Relaxed crystal structures

NaGeTaO5 (C2/c), relaxed in r2SCAN+rVV10:
{"group": "C2/c", "cell": {"a": 6.771, "b": 8.902, "c": 7.375, "beta": 114.52}, "sites": [["Na", "4e", 0, 0.3279, 0.25], ["Ge", "4e", 0, 0.6833, 0.25], ["Ta", "4a", 0, 0, 0], ["O", "4e", 0, 0.0686, 0.25], ["O", "8f", 0.103, 0.2045, 0.6144], ["O", "8f", 0.1942, 0.4375, 0.9154]]}

KTaSiS5 (P1), relaxed in r2SCAN+rVV10:
{"group": "P1", "cell": {"a": 6.881, "b": 6.853, "c": 8.749, "alpha": 70.69, "beta": 78.74, "gamma": 75.49}, "sites": [["K", "1a", 0.0825, 0.3733, 0.3145], ["K", "1a", 0.9145, 0.6499, 0.6793], ["Si", "1a", 0.4756, 0.7136, 0.3816], ["Si", "1a", 0.5162, 0.3106, 0.6145], ["Ta", "1a", 0.2754, 0.9974, 0.9935], ["Ta", "1a", 0.7633, 0.0263, 0.0024], ["S", "1a", 0.0571, 0.7695, 0.9719], ["S", "1a", 0.927, 0.2638, 0.0251], ["S", "1a", 0.1941, 0.8756, 0.3009], ["S", "1a", 0.797, 0.1426, 0.6925], ["S", "1a", 0.2754, 0.1494, 0.6917], ["S", "1a", 0.7103, 0.8825, 0.3056], ["S", "1a", 0.4264, 0.2632, 0.0048], ["S", "1a", 0.565, 0.7521, 0.9885], ["S", "1a", 0.4336, 0.6221, 0.6449], ["S", "1a", 0.5612, 0.4027, 0.3509]]}

KSnTaS5 (P1), relaxed in r2SCAN+rVV10:
{"group": "P1", "cell": {"a": 7.053, "b": 7.239, "c": 8.733, "alpha": 72.96, "beta": 76.88, "gamma": 81.87}, "sites": [["K", "1a", 0.0825, 0.3733, 0.3145], ["K", "1a", 0.8618, 0.7168, 0.6959], ["Sn", "1a", 0.4369, 0.767, 0.3855], ["Sn", "1a", 0.4986, 0.3245, 0.6265], ["Ta", "1a", 0.2514, 1.0092, 0.0033], ["Ta", "1a", 0.745, 0.0796, 0.0083], ["S", "1a", -0.0178, 0.8192, 0.9983], ["S", "1a", 0.9439, 0.2942, 0.014], ["S", "1a", 0.1302, 0.8906, 0.3091], ["S", "1a", 0.8053, 0.1934, 0.696], ["S", "1a", 0.2607, 0.096, 0.7083], ["S", "1a", 0.6653, 1.0034, 0.3082], ["S", "1a", 0.4149, 0.2669, 0.01], ["S", "1a", 0.5231, 0.8016, -0.001], ["S", "1a", 0.381, 0.6357, 0.6825], ["S", "1a", 0.5544, 0.4572, 0.3292]]}

CsSnTaS5 (P1), relaxed in r2SCAN+rVV10:
{"group": "P1", "cell": {"a": 7.153, "b": 7.42, "c": 9.095, "alpha": 70.97, "beta": 77.08, "gamma": 79.49}, "sites": [["Cs", "1a", 0.075, 0.38, 0.32], ["Cs", "1a", 0.8496, 0.7008, 0.6873], ["Sn", "1a", 0.432, 0.7592, 0.3779], ["Sn", "1a", 0.4828, 0.3249, 0.637], ["Ta", "1a", 0.2461, 0.0052, 0.0027], ["Ta", "1a", 0.7366, 0.0728, 0.009], ["S", "1a", 0.9858, 0.8223, 0.9937], ["S", "1a", 0.9237, 0.2798, 0.0187], ["S", "1a", 0.1291, 0.8917, 0.2957], ["S", "1a", 0.7868, 0.1851, 0.7107], ["S", "1a", 0.2501, 0.1053, 0.7156], ["S", "1a", 0.6558, 0.9864, 0.3002], ["S", "1a", 0.4028, 0.2595, 0.0009], ["S", "1a", 0.5186, 0.7955, 1.0091], ["S", "1a", 0.3661, 0.6417, 0.6685], ["S", "1a", 0.5517, 0.4442, 0.3459]]}

CsGeTaS5 (P1), relaxed in r2SCAN+rVV10:
{"group": "P1", "cell": {"a": 7.03, "b": 7.171, "c": 9.185, "alpha": 69.32, "beta": 77.54, "gamma": 74.91}, "sites": [["Cs", "1a", 0.085, 0.368, 0.316], ["Cs", "1a", 0.8935, 0.6486, 0.6759], ["Ge", "1a", 0.4642, 0.7134, 0.3738], ["Ge", "1a", 0.5088, 0.304, 0.6226], ["Ta", "1a", 0.272, 0.9837, 0.9936], ["Ta", "1a", 0.7546, 0.0305, 0.0024], ["S", "1a", 0.0464, 0.7847, 0.9679], ["S", "1a", 0.9192, 0.2464, 0.0285], ["S", "1a", 0.178, 0.8678, 0.2868], ["S", "1a", 0.7957, 0.1461, 0.7054], ["S", "1a", 0.2731, 0.1274, 0.7041], ["S", "1a", 0.6955, 0.8952, 0.2937], ["S", "1a", 0.4167, 0.2477, -0.0071], ["S", "1a", 0.5603, 0.7514, 1.001], ["S", "1a", 0.4105, 0.6225, 0.6389], ["S", "1a", 0.5647, 0.396, 0.357]]}
